Relaxed surfaces of RhH3 (C2/m)

Miller indices refer to the conventional cell with roughly a = 9.9 Å, b = 2.8 Å, c = 11.6 Å, beta = 92.0°. A slab's termination, or an adsorbate's site, needn't be the most stable one. Unless it was free, the lattice is the bulk crystal's, which may come from another functional.

A (001) slab (18 H and 6 Rh atoms), relaxed in r2SCAN+rVV10:
24
Lattice="2.8182 0 0 -1.4091 4.9901 0 0 0 24.6295" pbc="T T F"
H 1.406 1.085 7.163
H -0.003 2.293 7.634
H 1.407 3.85 7.964
Rh -0.003 0.697 8.092
H 1.406 0.228 9.143
Rh -0.002 3.407 9.071
H -0.002 1.739 9.408
H 1.407 2.843 9.998
H 0 4.218 10.824
H -0.001 0.37 11.46
Rh 1.409 3.66 11.734
H 1.409 1.796 11.836
H 0 3.194 12.794
Rh 0.001 1.33 12.895
H 1.41 4.62 13.169
H 1.409 0.772 13.805
H 0.002 2.147 14.631
H 1.411 3.251 15.221
H 0.003 4.762 15.487
Rh 1.412 1.583 15.559
Rh 1.412 4.293 16.538
H 0.003 1.14 16.666
H 1.412 2.697 16.995
H 0.003 3.905 17.467
